Relaxed crystal structures

Na2N2F (R-3m), relaxed in r2SCAN:
{"group": "R-3m", "cell": {"a": 3.228, "c": 21.11}, "sites": [["Na", "6c", 0, 0, 0.2698], ["N", "6c", 0, 0, 0.4725], ["F", "3a", 0, 0, 0]]}

Tl4Bi (R-3m), relaxed in r2SCAN:
{"group": "R-3m", "cell": {"a": 3.585, "c": 41.353}, "sites": [["Tl", "6c", 0, 0, 0.1997], ["Tl", "6c", 0, 0, 0.4], ["Bi", "3a", 0, 0, 0]]}

Pb4Bi (R-3m), relaxed in r2SCAN:
{"group": "R-3m", "cell": {"a": 3.506, "c": 44.223}, "sites": [["Pb", "6c", 0, 0, 0.1997], ["Pb", "6c", 0, 0, 0.4004], ["Bi", "3a", 0, 0, 0]]}

HgPb4 (R-3m), relaxed in r2SCAN:
{"group": "R-3m", "cell": {"a": 3.481, "c": 43.111}, "sites": [["Hg", "3a", 0, 0, 0], ["Pb", "6c", 0, 0, 0.2012], ["Pb", "6c", 0, 0, 0.398]]}

BaSr4 (R-3m), relaxed in r2SCAN:
{"group": "R-3m", "cell": {"a": 4.361, "c": 53.776}, "sites": [["Ba", "3a", 0, 0, 0], ["Sr", "6c", 0, 0, 0.1998], ["Sr", "6c", 0, 0, 0.4013]]}
